Relaxed structures: CdIr on amorphous SiO2

The learned potential PET-MAD made the oxide and the electrode by melting and quenching. DFT then relaxed the atoms toward forces of 0.1 eV/Å.

A periodic stack of oxide and electrode (Cd34Ir34O68Si34), relaxed in r2SCAN:
170
Lattice="10.5 0 0 0 10.5 0 0 0 25.2657" pbc="T T T"
Si 6.861 4.6 0.283
O 9.229 2.365 0.394
Si 4.109 5.655 0.414
O 5.684 9.392 0.59
O 3.284 4.272 0.703
O 8.245 9.55 0.734
Si 4.387 10.384 0.802
O 5.615 5.39 0.885
Si 0.607 6.824 0.879
O 9.479 6.892 0.895
O 0.963 5.249 0.97
O 1.206 2.542 1.153
O 3.092 9.481 1.154
O 3.583 6.891 1.273
O 8.021 4.609 1.422
Si 1.873 4.012 1.454
Si 10.217 2.021 1.624
O 4.505 0.993 1.987
Si 8.679 5.974 1.966
O 1.326 7.726 2.048
Si 2.911 8.136 2.014
O 10.065 0.433 2.055
Si 8.576 10.203 2.184
O 7.647 0.989 2.499
O 7.477 6.806 2.643
O 9.782 2.981 2.849
O 9.85 5.735 3.048
O 2.004 4.03 3.072
O 5.964 2.848 3.287
Si 4.781 1.675 3.44
O 3.694 8.456 3.422
O 8.266 9.149 3.417
Si 7.079 1.734 3.815
O 3.766 5.95 3.846
Si 7.603 7.732 3.953
O 3.405 2.104 4.186
O 5.833 0.767 4.369
Si 2.218 3.189 4.439
Si 4.425 7.374 4.413
Si 9.752 3.015 4.457
O 6.04 7.706 4.546
Si 9.968 5.969 4.635
O 8.345 2.18 4.772
O 0.778 2.465 4.851
O 1.033 6.363 4.959
O 8.755 7.058 4.959
Si 2.629 5.917 5.088
O 9.615 4.464 5.187
O 2.587 4.342 5.543
O 3.511 7.151 5.813
Cd 0.229 1.705 7.427
Cd 7.661 2.095 7.546
Cd 10.326 9.359 7.902
Cd 4.963 1.901 8.075
Cd 9.919 6.49 8.447
Cd 6.991 9.791 8.449
Cd 3.246 9.736 8.592
Cd 2.335 3.177 8.751
Cd 6.55 7.031 9.097
Ir 9.087 0.78 9.492
Cd 9.805 3.512 9.615
Ir 1.258 0.669 9.68
Cd 4.987 4.651 9.825
Cd 3.795 7.287 9.899
Ir 1.158 8.302 9.977
Ir 8.774 8.41 10.084
Ir 5.207 0.188 10.304
Cd 1.342 5.527 10.302
Cd 6.928 2.517 10.588
Ir 3.969 2.278 10.761
Cd 8.381 5.791 10.909
Ir 1.461 2.497 11.429
Ir 7.515 10.393 11.394
Ir 10.27 9.964 11.586
Cd 2.721 10.204 11.71
Ir 9.326 1.92 11.997
Ir 10.351 7.365 12.068
Ir 2.497 7.535 12.274
Cd 5.179 8.859 12.33
Ir 10.325 4.369 12.408
Cd 5.899 6.165 12.389
Ir 5.215 3.576 12.629
Cd 2.849 4.842 12.563
Ir 7.83 3.943 12.831
Ir 7.795 8.178 12.895
Ir 3.201 1.973 13.283
Ir 0.729 1.078 13.595
Cd 6.471 1.471 13.681
Ir 8.792 10.489 13.734
Ir 8.936 6.06 13.941
Ir 0.795 8.836 14.013
Ir 0.975 6.265 14.167
Ir 1.301 3.552 14.468
Cd 3.958 6.91 14.541
Cd 3.437 9.719 14.526
Ir 9.294 2.5 14.671
Ir 6.354 4.462 14.842
Ir 6.344 9.504 14.89
Ir 4.035 3.558 15.088
Ir 6.742 6.848 15.073
Ir 8.849 8.447 15.234
Ir 2.329 1.462 15.712
Ir 10.49 0.001 15.851
Ir 10.218 4.93 16.011
Ir 2.409 5.361 16.172
Cd 4.951 1.005 16.253
Ir 0.582 7.639 16.389
Cd 7.855 0.71 16.458
Cd 7.928 3.659 16.846
Cd 5.072 5.5 17.037
Cd 0.16 2.461 17.162
Cd 8.46 6.549 17.314
Cd 5.98 8.507 17.378
Cd 2.127 9.974 17.502
Cd 3.015 3.184 17.683
Cd 3.136 7.469 17.748
Cd 9.559 9.17 18.092
Cd 0.764 5.554 18.379
O 7.84 0.007 18.821
O 9.721 1.488 19.756
Si 6.968 8.049 19.797
O 6.671 6.416 19.945
Si 8.176 0.957 20.043
O 2.038 1.471 19.997
O 4.657 2.038 20.156
O 7.256 2.303 20.159
O 1.667 5.231 20.565
Si 0.531 1.56 20.652
O 8.3 8.205 20.926
O 6.08 8.985 20.94
Si 3.334 1.662 20.99
Si 5.922 2.699 20.958
O 5.721 4.29 21.028
Si 6.612 5.606 21.328
O 0.434 3.003 21.428
O 8.034 0.243 21.526
O 0.521 0.271 21.605
Si 1.686 3.975 21.711
O 3.487 6.812 21.68
Si 1.977 6.32 21.799
O 3.62 0.396 21.934
O 2.966 3.004 21.856
O 8.064 5.083 21.858
Si 7.432 9.256 21.852
O 1.025 7.58 22.068
O 5.942 6.596 22.437
O 5.827 2.131 22.488
O 1.741 5.095 22.897
Si 4.495 7.112 22.919
Si 0.536 0.047 23.188
O 8.243 2.382 23.228
Si 8.74 5.33 23.31
O 9.412 6.769 23.296
O 4.284 8.684 23.306
Si 3.527 10.123 23.35
Si 0.12 7.784 23.416
O 7.226 9.037 23.482
O 10.046 9.304 23.506
O 1.956 9.98 23.671
O 0.204 1.498 23.818
Si 6.757 2.128 23.802
O 9.834 4.198 23.786
Si 9.567 2.622 24.1
O 4.072 6.144 24.144
O 7.523 5.431 24.349
O 4.109 0.511 24.586
O 6.812 0.783 24.634
O 1.038 7.433 24.707
O 6.337 3.217 24.921
Si 7.013 9.735 24.946

A periodic stack of oxide and electrode (Cd34Ir34O68Si34), relaxed in r2SCAN:
170
Lattice="10.5 0 0 0 10.5 0 0 0 27.2224" pbc="T T T"
O 6.951 7.26 0.045
O 5.337 5.159 0.337
Si 3.558 8.261 0.359
Si 5.212 3.599 0.734
O 6.727 3.027 0.823
O 9.415 3.671 0.82
Si 0.295 4.548 0.913
O 7.152 9.811 0.902
Si 5.922 6.503 1.023
O 1.615 3.68 1.261
O 4.691 7.526 1.253
O 2.766 9.287 1.305
Si 8.156 2.986 1.603
O 8.524 1.429 1.825
O 2.584 1.371 1.892
O 4.251 3.47 2.04
O 0.034 5.632 2.087
Si 2.708 2.946 2.194
Si 7.885 10.483 2.171
O 6.753 6.089 2.352
Si 2.487 10.364 2.458
O 9.035 9.438 2.598
O 7.862 3.747 3.012
O 1.018 10.084 3.039
O 6.825 0.19 3.373
Si 7.418 5.215 3.547
Si 10.351 6.117 3.615
Si 10.284 9.229 3.593
O 2.366 3.286 3.734
O 0.177 7.685 3.701
O 3.564 10.243 3.653
O 8.803 5.884 4.092
O 4.784 7.322 4.276
O 0.966 5.394 4.547
O 10.482 1.777 4.619
O 6.257 5.09 4.694
Si 2.151 4.363 4.92
Si 6.624 0.202 4.978
O 9.838 9.75 5.069
Si 3.752 0.162 5.202
O 3.579 5.07 5.247
Si 4.947 5.935 5.169
O 5.199 0.931 5.307
O 6.471 9.15 5.487
Si 9.545 0.767 5.564
O 7.934 0.939 5.641
Si 5.126 8.24 5.619
O 2.459 0.981 5.71
Si 1.12 1.892 5.844
O 3.92 9.253 6.017
O 1.592 3.413 6.131
O 5.255 6.86 6.531
O 10.495 1.182 6.87
Cd 6.93 3.599 8.238
Cd 10.069 4.732 8.169
Cd 10.439 8.502 8.314
Cd 1.999 6.212 8.603
Cd 2.063 0.075 8.901
Cd 4.936 1.39 8.981
Cd 4.374 7.709 9.541
Cd 0.005 2.111 9.614
Cd 7.338 6.707 10.134
Cd 7.608 1.688 10.222
Ir 10.24 6.54 10.185
Ir 8.617 4.236 10.383
Ir 1.78 8.307 10.414
Cd 6.434 9.561 10.418
Cd 9.244 9.94 10.574
Cd 2.735 2.337 10.699
Cd 5.509 4.322 10.785
Ir 3.785 10.063 10.963
Cd 2.949 6.031 11.543
Cd 0.701 4.269 11.603
Ir 1.185 0.144 11.729
Ir 5.267 1.776 11.776
Ir 9.644 1.91 12.243
Ir 0.01 8.135 12.314
Ir 9.049 5.946 12.372
Ir 7.869 8.331 12.506
Ir 7.465 3.353 12.708
Ir 7.311 0.558 12.846
Cd 5.164 8.492 12.884
Ir 3.665 3.695 12.989
Ir 2.451 8.715 12.992
Ir 3.487 0.627 13.231
Cd 6.152 5.828 13.22
Ir 1.466 2.314 13.428
Ir 9.637 10.207 13.639
Ir 0.708 6.221 13.892
Ir 9.776 4.07 14.126
Ir 3.335 6.453 14.165
Ir 5.707 2.139 14.327
Ir 8.475 1.912 14.724
Ir 1.456 0.103 14.839
Ir 7.494 9.237 14.886
Ir 2.032 4.374 14.99
Cd 8.456 6.575 15.017
Ir 0.161 8.353 15.12
Ir 5.185 10.215 15.098
Ir 7.227 4.111 15.292
Ir 4.678 4.455 15.345
Ir 3.301 2.075 15.403
Ir 3.097 8.707 15.535
Ir 0.443 2.299 15.81
Cd 5.561 7.319 15.794
Ir 9.536 0.052 16.227
Cd 1.834 6.579 16.721
Cd 10.207 4.719 16.928
Cd 6.957 0.207 17.156
Ir 8.379 2.648 17.232
Cd 5.576 2.768 17.326
Cd 8.824 8.114 17.409
Cd 3.752 0.391 17.473
Cd 1.241 9.448 17.529
Cd 2.421 3.451 17.624
Cd 7.593 5.322 17.887
Cd 4.483 5.534 17.957
Cd 10.453 1.431 18.448
Cd 3.994 8.252 18.462
Cd 7.566 1.785 19.632
Cd 5.85 10.025 19.895
O 0.051 7.674 20.034
O 0.951 2.197 20.685
O 0.414 4.987 20.852
O 1.722 9.968 21.01
Si 10.402 6.487 21.216
Si 0.62 8.735 21.19
Si 0.382 3.511 21.545
Si 1.661 1.006 21.625
O 8.9 6.376 21.838
O 9.807 9.48 21.791
O 9.376 3.16 21.941
O 3.027 1.759 22.121
O 0.889 7.424 22.196
O 6.815 2.956 22.536
O 3.779 7.035 22.484
O 6.571 7.564 22.599
O 0.692 0.868 22.927
Si 8.323 2.412 22.897
O 1.311 3.583 22.874
O 3.74 4.413 22.913
O 8.518 0.835 23.009
Si 2.833 3.072 23.114
Si 7.871 6.688 23.058
Si 9.857 10.457 23.074
Si 5.098 7.635 23.284
O 7.216 5.358 23.681
Si 3.589 5.861 23.655
O 4.829 9.138 23.808
Si 6.883 3.828 23.95
O 8.681 7.426 24.236
O 8.285 3.088 24.407
O 4.892 6.482 24.474
O 9.988 9.697 24.462
O 3.148 2.546 24.605
O 2.343 5.781 24.688
O 5.619 3.5 24.864
O 5.089 0.863 25.17
Si 9.684 8.283 25.159
Si 5.173 9.761 25.263
Si 4.565 2.367 25.359
O 0.567 7.53 25.389
O 6.686 9.327 25.623
Si 1.55 6.409 25.969
O 4.178 9.145 26.374
O 9.013 8.624 26.589
O 0.653 5.295 26.74
O 4.367 2.711 26.909
Si 7.446 8.757 26.93
O 2.577 7.116 26.998

A periodic stack of oxide and electrode (Cd34Ir34O68Si34), relaxed in r2SCAN:
170
Lattice="10.5 0 0 0 10.5 0 0 0 28.0142" pbc="T T T"
O 5.203 0.918 0.085
O 8.166 7.791 0.725
Si 9.532 6.917 0.839
Si 6.682 8.326 1.028
O 3.135 10.182 1.094
O 0.027 7.971 1.511
Si 5.793 0.763 1.58
O 9.74 5.556 1.729
O 6.572 9.847 1.675
O 6.161 7.174 2.012
O 6.427 2.209 2.094
O 0.916 10.202 2.212
O 1.902 5.397 2.308
O 4.114 3.786 2.388
Si 2.483 0.047 2.556
O 4.518 1.033 2.661
Si 10.469 9.03 2.702
Si 0.365 5.023 2.791
Si 5.051 2.592 2.962
O 0.31 3.415 2.994
Si 3.272 5.009 3.104
O 2.095 1.498 3.246
O 9.006 9.614 3.179
O 4.295 6.224 3.39
Si 5.814 6.767 3.506
O 3.061 9.462 3.643
Si 0.759 2.161 3.926
O 0.579 8.322 4.018
O 9.891 1.327 4.197
O 0.011 5.672 4.23
O 6.804 5.681 4.246
O 6.009 8.115 4.393
Si 8.919 0.065 4.519
O 5.271 2.881 4.512
O 2.761 4.578 4.554
O 7.367 0.481 4.88
Si 3.351 9.448 5.243
O 4.476 0.146 5.379
O 1.324 2.571 5.405
Si 0.453 8.728 5.573
O 9.658 9.722 5.729
Si 7.165 5.531 5.849
Si 10.369 5.785 5.831
Si 6.036 0.366 5.875
Si 2.202 3.847 5.865
Si 5.729 8.119 6.005
O 4.088 8.172 5.995
O 1.864 9.479 5.964
Si 5.22 3.113 6.12
O 8.775 5.417 6.141
O 0.159 7.318 6.337
O 6.305 4.28 6.433
O 1.06 4.861 6.512
O 3.654 3.413 6.583
O 6.511 6.838 6.601
O 5.879 1.742 6.73
O 6.329 9.473 6.677
Cd 3.299 6.306 8.878
Cd 0.582 1.373 8.974
Cd 8.787 8.459 9.055
Cd 3.031 3.36 9.443
Cd 6.52 0.112 9.489
Cd 8.582 2.717 9.616
Cd 5.789 5.136 9.636
Cd 1.671 8.697 9.615
Cd 3.541 0.273 9.899
Cd 0.761 5.953 10.105
Cd 4.895 8.2 10.389
Ir 9.18 0.103 10.595
Ir 5.312 2.352 10.786
Cd 8.454 6.168 10.89
Cd 0.736 3.225 11.232
Ir 1.156 0.211 11.483
Ir 10.204 8.292 11.547
Ir 7.17 3.907 11.627
Ir 7.436 1.343 11.807
Cd 4.161 4.635 11.948
Cd 7.445 8.843 11.953
Ir 3.094 1.945 12.089
Ir 6.095 6.476 12.243
Ir 5.167 0.245 12.395
Cd 2.15 7.625 12.534
Cd 10.369 5.51 12.939
Ir 4.747 8.328 13.225
Ir 9.75 10.296 13.241
Cd 9.073 2.883 13.365
Ir 2.795 10.26 13.505
Ir 2.199 3.924 13.57
Ir 1.046 1.667 13.783
Cd 4.965 2.519 14.049
Ir 7.347 0.229 14.095
Cd 7.266 4.952 14.16
Ir 10.148 7.933 14.246
Cd 4.453 5.881 14.611
Cd 7.285 7.819 14.593
Ir 1.63 6.1 15.031
Ir 2.925 8.261 15.146
Ir 4.938 10.291 15.069
Ir 0.88 9.979 15.241
Ir 0.368 3.785 15.509
Ir 9.325 1.214 15.552
Ir 9.53 6.017 15.818
Ir 3.01 3.935 15.976
Ir 6.783 1.562 16.115
Ir 8.37 3.554 16.238
Ir 1.614 1.638 16.403
Ir 5.702 3.868 16.35
Cd 8.708 9.205 16.557
Ir 4.124 1.76 16.678
Cd 5.161 7.919 16.668
Ir 7.185 6.028 16.847
Ir 0.653 7.877 16.774
Ir 3.035 9.956 17.047
Ir 1.364 5.324 17.529
Ir 5.702 10.382 17.681
Cd 4.257 5.503 17.997
Cd 0.454 10.369 18.186
Cd 10.266 3.002 18.265
Cd 8.139 0.981 18.571
Cd 9.49 6.27 18.564
Cd 2.635 7.683 18.555
Cd 7.011 8.231 18.73
Cd 2.614 3.14 18.811
Cd 7.244 3.992 18.802
Cd 5.199 1.991 19.361
O 9.454 8.192 20.612
O 1.885 7.458 21.203
O 7.434 6.679 21.463
Si 0.415 8.12 21.466
O 0.755 9.697 21.593
O 4.677 7.209 21.706
O 3.087 5.201 21.859
Si 8.605 7.706 21.964
O 5.659 4.772 22.118
Si 3.11 6.803 22.067
Si 6.01 6.362 22.213
O 1.391 1.542 22.521
Si 4.2 4.385 22.732
O 10.082 7.34 22.68
O 3.68 2.865 22.762
Si 0.893 0.066 22.925
O 7.853 8.651 23.07
Si 2.242 2.554 23.453
O 2.849 7.102 23.649
O 1.385 3.9 23.799
O 6.275 6.742 23.768
O 10.068 10.487 23.919
O 1.816 9.786 24.06
O 4.218 4.977 24.26
Si 7.148 7.962 24.384
O 2.533 1.834 24.864
Si 3.405 6.228 24.917
O 10.268 5.576 25.071
Si 0.531 9.818 25.105
O 6.127 8.914 25.205
Si 1.021 4.555 25.255
O 8.285 7.343 25.355
O 0.159 8.349 25.643
O 2.219 5.531 25.774
Si 9.794 6.963 25.798
O 4.234 7.191 25.907
Si 1.659 1.812 26.224
O 0.719 0.464 26.252
O 0.869 3.254 26.27
Si 4.995 8.554 26.332
O 3.914 9.75 26.573
O 9.897 6.536 27.347
O 2.745 1.598 27.397
O 5.781 8.309 27.717
Si 3.712 0.35 27.759
